Relaxed structures: Fm-3m Ca(100) on Fd-3m YIr2(111)

5 cells of Ca(100) on 3 of YIr2(111), with [001] along [10-1]; the film is strained by −0.6% and −4.4% in the plane and +3.1% along its normal. The learned potential PET-MAD placed the film on the substrate, for up to three pairs of terminations. DFT then relaxed up to 6 Å on each side of the interface, with the rest of the substrate held and the rest of the film rigid, and the same atoms of each slab alone.

The interface (Ca25Ir36Y18), relaxed in r2SCAN+rVV10:
79
Lattice="5.3129 0 0 -2.6565 13.8034 0 0 0 40.32" pbc="T T F"
Y 0.008 3.064 7.244
Y 2.665 7.666 7.244
Y 0.008 12.267 7.244
Ir 1.307 0.744 8.656
Ir 4.02 0.748 8.66
Ir 2.662 3.098 8.655
Ir 1.363 5.349 8.66
Ir 3.963 5.345 8.656
Ir 0.005 7.699 8.655
Ir 1.307 9.946 8.656
Ir -1.293 9.95 8.66
Ir 2.662 12.3 8.655
Y 0.004 3.067 10.384
Y 2.66 7.668 10.384
Y 0.004 12.269 10.384
Ir 2.66 1.532 10.776
Ir 0.004 6.133 10.776
Ir 2.66 10.735 10.776
Y 0.001 -0.001 11.372
Y 2.658 4.6 11.372
Y 0.001 9.201 11.372
Ir 2.656 0 12.974
Ir 1.328 2.301 12.974
Ir 3.985 2.301 12.974
Ir 0 4.601 12.974
Ir -1.328 6.902 12.974
Ir 1.328 6.902 12.974
Ir 2.656 9.202 12.974
Ir -1.328 11.503 12.974
Ir 1.328 11.503 12.974
Y 2.656 4.615 14.592
Y 0 9.218 14.615
Y 2.656 13.799 14.602
Ir 0 3.07 15.135
Ir 2.656 7.689 15.16
Ir 0.001 12.268 15.162
Y 2.656 1.532 15.633
Y -0.001 6.146 15.641
Y 2.656 10.741 15.673
Ir 1.346 3.858 17.247
Ir 0 1.519 17.261
Ir 3.967 3.856 17.251
Ir 2.656 6.139 17.292
Ir -1.32 8.459 17.316
Ir 1.318 8.456 17.317
Ir 0.001 10.73 17.335
Ir -1.336 13.04 17.303
Ir 1.339 13.04 17.302
Y 2.658 1.518 18.866
Y -0.002 6.195 18.881
Y 2.658 10.724 18.938
Ir 2.656 4.612 19.445
Ir 0.001 9.193 19.531
Ir -2.655 13.8 19.466
Ca 0.001 3.13 19.875
Ca 2.655 7.636 20.169
Ca 0.002 12.272 20.216
Ca 0.002 0.484 22.131
Ca 2.657 4.034 22.109
Ca -0.001 9.122 22.361
Ca 2.654 11.393 24.431
Ca 2.655 6.873 24.561
Ca 2.658 0.783 24.709
Ca 0 3.712 24.734
Ca -0.001 0.89 27.458
Ca 2.656 3.65 27.458
Ca -0.001 6.411 27.458
Ca 2.656 9.172 27.458
Ca -0.001 11.932 27.458
Ca 2.657 0.889 30.312
Ca 0 3.649 30.312
Ca 2.657 6.41 30.312
Ca 0 9.171 30.312
Ca 2.657 11.931 30.312
Ca 0.002 0.891 33.106
Ca 2.659 3.651 33.106
Ca 0.002 6.412 33.106
Ca 2.659 9.173 33.106
Ca 0.002 11.934 33.106

The strained slab of Fm-3m Ca(100) alone (Ca25), relaxed in r2SCAN+rVV10:
25
Lattice="5.3129 0 0 -2.6565 13.8034 0 0 0 25.6" pbc="T T F"
Ca 0.005 0.872 7.168
Ca 2.661 3.633 7.168
Ca 0.005 6.393 7.168
Ca 2.661 9.154 7.168
Ca 0.005 11.915 7.168
Ca 2.658 0.87 9.94
Ca 0.002 3.631 9.94
Ca 2.658 6.392 9.94
Ca 0.002 9.152 9.94
Ca 2.658 11.913 9.94
Ca 0.001 0.87 12.785
Ca 2.657 3.631 12.785
Ca 0.001 6.391 12.785
Ca 2.657 9.152 12.785
Ca 0.001 11.913 12.785
Ca 2.658 0.869 15.639
Ca 0.001 3.63 15.639
Ca 2.658 6.39 15.639
Ca 0.001 9.151 15.639
Ca 2.658 11.912 15.639
Ca 0.003 0.871 18.433
Ca 2.66 3.632 18.433
Ca 0.003 6.393 18.433
Ca 2.66 9.153 18.433
Ca 0.003 11.914 18.433

The interface (Ca25Ir36Y18), relaxed in r2SCAN+rVV10:
79
Lattice="5.3129 0 0 -2.6565 13.8034 0 0 0 38.4" pbc="T T F"
Ir 2.67 4.596 6.682
Ir 0.013 9.197 6.682
Ir -2.643 13.798 6.682
Y 0.004 3.059 7.095
Y 2.66 7.661 7.095
Y 0.004 12.262 7.095
Ir 1.341 0.761 8.75
Ir 3.983 0.769 8.742
Ir 2.653 3.05 8.731
Ir 1.326 5.37 8.742
Ir 3.997 5.363 8.75
Ir -0.003 7.651 8.731
Ir -1.33 9.971 8.742
Ir 1.34 9.964 8.75
Ir 2.653 12.252 8.731
Y 0 3.063 10.376
Y 2.656 7.664 10.376
Y 0 12.265 10.376
Ir 2.659 1.529 10.929
Ir 0.002 6.13 10.929
Ir 2.659 10.731 10.929
Y 2.656 4.596 11.427
Y -0.001 9.197 11.427
Y 2.656 13.798 11.427
Ir 2.656 0 13.096
Ir 1.328 2.301 13.096
Ir 3.985 2.301 13.096
Ir 0 4.601 13.096
Ir -1.328 6.902 13.096
Ir 1.328 6.902 13.096
Ir 2.656 9.202 13.096
Ir -1.328 11.503 13.096
Ir 1.328 11.503 13.096
Y 2.656 4.619 14.67
Y 0 9.206 14.679
Y -2.653 13.784 14.652
Ir 0.006 3.075 15.268
Ir 2.655 7.668 15.317
Ir 0.002 12.257 15.304
Y 2.66 1.528 15.6
Y -0.001 6.138 15.694
Y 2.658 10.723 15.705
Ir 0.014 1.497 17.319
Ir 1.356 3.822 17.388
Ir 3.975 3.831 17.378
Ir 2.658 6.082 17.423
Ir 1.279 8.446 17.436
Ir -1.304 8.458 17.45
Ir -1.338 13.076 17.395
Ir 1.366 13.068 17.385
Ir 0.003 10.734 17.49
Y 2.688 1.552 18.561
Y 0.001 5.919 18.797
Y 2.662 10.915 18.806
Ca 2.618 7.591 19.866
Ca -0.042 9.247 20.14
Ca 0.059 12.639 20.167
Ca 0.055 1.635 20.339
Ca 2.717 4.266 20.338
Ca 0.148 4.604 23.039
Ca 2.818 12.439 22.991
Ca 2.787 1.587 23.084
Ca 2.876 7.229 23.325
Ca 0.232 9.932 23.461
Ca 0.192 1.645 26.092
Ca 2.848 4.406 26.092
Ca 0.192 7.166 26.092
Ca 2.848 9.927 26.092
Ca 0.192 12.688 26.092
Ca 2.849 1.644 28.947
Ca 0.193 4.404 28.947
Ca 2.849 7.165 28.947
Ca 0.193 9.926 28.947
Ca 2.849 12.687 28.947
Ca 0.195 1.646 31.74
Ca 2.851 4.407 31.74
Ca 0.195 7.167 31.74
Ca 2.851 9.928 31.74
Ca 0.195 12.689 31.74

The interface (Ca25Ir36Y18), relaxed in r2SCAN+rVV10:
79
Lattice="5.3129 0 0 -2.6565 13.8034 0 0 0 38.4" pbc="T T F"
Ir 1.322 0.755 6.704
Ir 4.009 0.752 6.702
Ir 2.66 3.083 6.698
Ir 1.352 5.353 6.702
Ir 3.978 5.357 6.704
Ir 0.004 7.684 6.698
Ir -1.304 9.954 6.702
Ir 1.322 9.958 6.704
Ir 2.66 12.285 6.698
Y 0.005 3.065 7.968
Y 2.662 7.666 7.968
Y 0.005 12.267 7.968
Ir 2.662 1.535 8.819
Ir 0.005 6.136 8.819
Ir 2.662 10.738 8.819
Y 2.66 4.599 9.282
Y 0.004 9.2 9.282
Y -2.653 13.801 9.282
Ir 1.316 2.305 10.921
Ir 4.007 2.31 10.916
Ir 0.004 4.584 10.918
Ir 1.351 6.911 10.916
Ir 3.972 6.906 10.921
Ir 2.661 9.185 10.918
Ir -1.306 11.512 10.916
Ir 1.316 11.508 10.921
Ir 0.004 13.786 10.918
Y 0 0 12.563
Y 2.656 4.601 12.563
Y 0 9.202 12.563
Ir -0.018 3.096 13.149
Ir 0.005 12.25 13.145
Ir 2.678 7.669 13.163
Y 2.651 1.539 13.524
Y 2.658 10.726 13.544
Y 0.01 6.141 13.56
Ir -0.021 1.519 15.256
Ir 1.335 3.852 15.283
Ir 3.969 3.852 15.31
Ir 2.691 6.117 15.322
Ir -1.269 8.439 15.311
Ir 1.348 8.458 15.313
Ir 0.005 10.726 15.3
Ir -1.357 13.04 15.255
Ir 1.322 13.063 15.275
Y 2.583 1.542 16.712
Y 0.119 6.124 16.788
Y 2.636 10.768 16.757
Ir 0.004 0 17.497
Ir 2.65 4.523 17.604
Ir 0.012 9.251 17.597
Y -0.149 3.024 17.816
Y 2.83 7.692 17.78
Y 0.002 12.33 17.821
Ca 2.018 2.516 20.219
Ca 3.899 5.333 20.235
Ca -1.575 10.485 20.195
Ca 0.819 8.135 20.304
Ca 2.035 13.749 20.256
Ca 4.227 2.529 23.188
Ca 1.388 5.268 23.159
Ca -1.381 8.021 23.235
Ca 1.365 10.821 23.163
Ca -1.081 13.539 23.187
Ca 1.432 2.51 26.045
Ca 4.089 5.271 26.045
Ca 1.432 8.031 26.045
Ca -1.224 10.792 26.045
Ca 1.432 13.553 26.045
Ca 4.09 2.509 28.899
Ca 1.433 5.269 28.899
Ca -1.223 8.03 28.899
Ca 1.433 10.791 28.899
Ca -1.223 13.551 28.899
Ca 1.435 2.511 31.692
Ca 4.092 5.272 31.692
Ca 1.435 8.032 31.692
Ca -1.221 10.793 31.692
Ca 1.435 13.554 31.692
